Relaxed structures from a DFT study of As on N's site next to P on N's site in GaN (P63mc)

They can include metastable forms, forms that only their symmetry keeps from distorting, and reference structures, such as a clean host or a free molecule. Many lattices were held, and may come from another functional. Learned potentials proposed many of the starting structures, and made any amorphous part.

A supercell with the defect (1 As, 78 Ga, 76 N and 1 P atoms), relaxed in r2SCAN:
156
Lattice="11.1438 -2.7574 5.1846 -1.592 -8.2721 10.3692 6.3679 -5.5148 -10.3692" pbc="T T T"
N 7.947 -6.438 -8.428
Ga 6.349 -7.355 -7.799
N 9.56 -7.361 -5.872
N 6.357 -7.347 -5.854
N 4.751 -4.605 -5.851
N 12.746 -7.35 -5.819
Ga 7.963 -6.463 -5.264
Ga 6.379 -9.167 -5.186
Ga 9.56 -9.175 -5.179
Ga 11.14 -6.452 -5.24
Ga 4.78 -6.43 -5.189
N 15.906 -9.195 -3.25
N 7.965 -6.481 -3.33
N 11.131 -6.469 -3.305
N 6.312 -3.646 -3.334
N 6.371 -9.187 -3.235
N 9.554 -9.197 -3.232
N 12.736 -9.192 -3.23
N 4.785 -6.428 -3.233
N 3.168 -3.672 -3.234
Ga 7.963 -4.583 -2.941
Ga 4.781 -10.101 -2.595
Ga 7.96 -10.104 -2.594
Ga 11.148 -10.112 -2.596
Ga 14.326 -10.115 -2.595
Ga 9.545 -7.355 -2.601
Ga 12.715 -7.352 -2.591
Ga 15.893 -7.36 -2.61
Ga 6.38 -7.346 -2.599
Ga 4.771 -4.586 -2.603
As 7.921 -4.595 -0.676
P 11.212 -4.592 -0.658
N 6.345 -12.868 -0.619
N 4.749 -10.136 -0.646
N 7.932 -10.141 -0.643
N 11.168 -10.144 -0.646
N 14.352 -10.13 -0.645
N 9.553 -7.509 -0.645
N 3.184 -7.353 -0.639
N 6.327 -7.426 -0.644
N 12.758 -7.419 -0.636
N 4.65 -4.593 -0.649
N 3.168 -1.837 -0.619
Ga 4.758 -11.952 0.02
Ga 7.933 -11.958 0.004
Ga 11.147 -11.961 -0.005
Ga 14.341 -11.956 -0.006
Ga 9.557 -9.304 -0.004
Ga 6.331 -9.241 -0.008
Ga 12.767 -9.24 -0.002
Ga 4.777 -6.429 0.002
Ga 14.317 -6.429 -0.003
Ga 3.102 -3.678 0.01
Ga 1.568 -0.922 -0.007
Ga 7.966 -6.712 0.11
Ga 11.125 -6.665 0.093
Ga 6.094 -3.547 0.097
N 9.545 -14.699 1.947
N 11.149 -11.95 1.944
N 14.335 -11.947 1.946
N 3.188 -9.184 1.943
N 6.36 -9.194 1.937
N 9.559 -9.21 1.944
N 4.758 -11.946 1.962
N 7.95 -11.949 1.954
N 12.749 -9.202 1.95
N 7.958 -6.491 2.035
N 11.132 -6.481 2.023
N 1.598 -6.428 1.956
N 4.778 -6.429 1.958
N 3.166 -3.682 1.954
N 6.308 -3.652 2.023
N 9.554 -3.626 2.116
Ga 6.35 -12.875 2.567
Ga 9.555 -12.864 2.568
Ga 12.743 -12.861 2.578
Ga 4.773 -10.103 2.579
Ga 7.954 -10.098 2.564
Ga 11.153 -10.111 2.582
Ga 14.34 -10.112 2.595
Ga 3.184 -7.35 2.592
Ga 6.341 -7.372 2.628
Ga 12.746 -7.372 2.613
Ga 1.579 -4.592 2.598
Ga 4.74 -4.602 2.63
Ga 7.931 -4.603 2.585
Ga 11.167 -4.605 2.595
Ga 3.177 -1.841 2.561
Ga 6.363 -1.815 2.614
Ga 9.549 -7.393 2.66
N 6.355 -12.871 4.515
N 9.572 -12.87 4.512
N 12.749 -12.87 4.522
N 1.716 -10.103 4.545
N 4.822 -10.093 4.518
N 7.974 -10.072 4.499
N 11.149 -10.096 4.525
N 3.202 -7.339 4.547
N 1.606 -4.559 4.546
N 7.942 -4.608 4.545
N 14.309 -15.612 4.598
N 6.357 -7.358 4.57
N 9.535 -7.366 4.591
N 12.691 -7.365 4.555
N 4.771 -4.596 4.571
N 11.135 -4.608 4.551
Ga 7.966 -11.916 5.043
Ga 4.738 -11.931 5.104
Ga 11.173 -11.931 5.125
Ga 12.719 -14.688 5.206
Ga 14.325 -11.945 5.179
Ga 3.265 -9.175 5.192
Ga 6.392 -9.194 5.194
Ga 9.56 -9.202 5.201
Ga 12.738 -9.196 5.19
Ga 1.638 -6.379 5.19
Ga 4.782 -6.429 5.204
Ga 7.946 -6.437 5.195
Ga 11.12 -6.44 5.194
Ga 6.368 -3.675 5.188
Ga 9.536 -3.686 5.166
N 7.969 -11.889 6.957
N 11.191 -11.923 7.057
N 3.196 -9.181 7.143
N 6.374 -9.2 7.146
N 9.561 -9.199 7.15
N 1.597 -6.424 7.141
N 4.778 -6.438 7.148
N 7.956 -6.44 7.146
N 11.136 -6.437 7.139
N 12.712 -14.693 7.152
Ga 9.546 -12.852 7.499
Ga 12.74 -12.853 7.78
Ga 1.619 -10.117 7.804
Ga 4.779 -10.117 7.776
Ga 7.967 -10.12 7.778
Ga 11.156 -10.115 7.779
Ga 6.368 -7.359 7.782
Ga 9.551 -7.356 7.778
Ga 0.007 -7.329 7.807
Ga 3.184 -7.345 7.781
N 4.718 -10.035 9.732
N 11.208 -10.041 9.736
N 7.977 -9.95 9.731
N 3.162 -7.323 9.731
N 6.366 -7.335 9.73
N 9.578 -7.321 9.728
Ga 6.338 -9.156 10.373
Ga 3.14 -9.141 10.37
Ga 9.604 -9.137 10.378
Ga 11.396 -11.833 10.46
Ga 8.007 -11.657 10.589
N 6.364 -9.188 12.326
N 9.557 -9.185 12.334
N 11.19 -11.924 12.39
Ga 7.958 -10.052 13.04
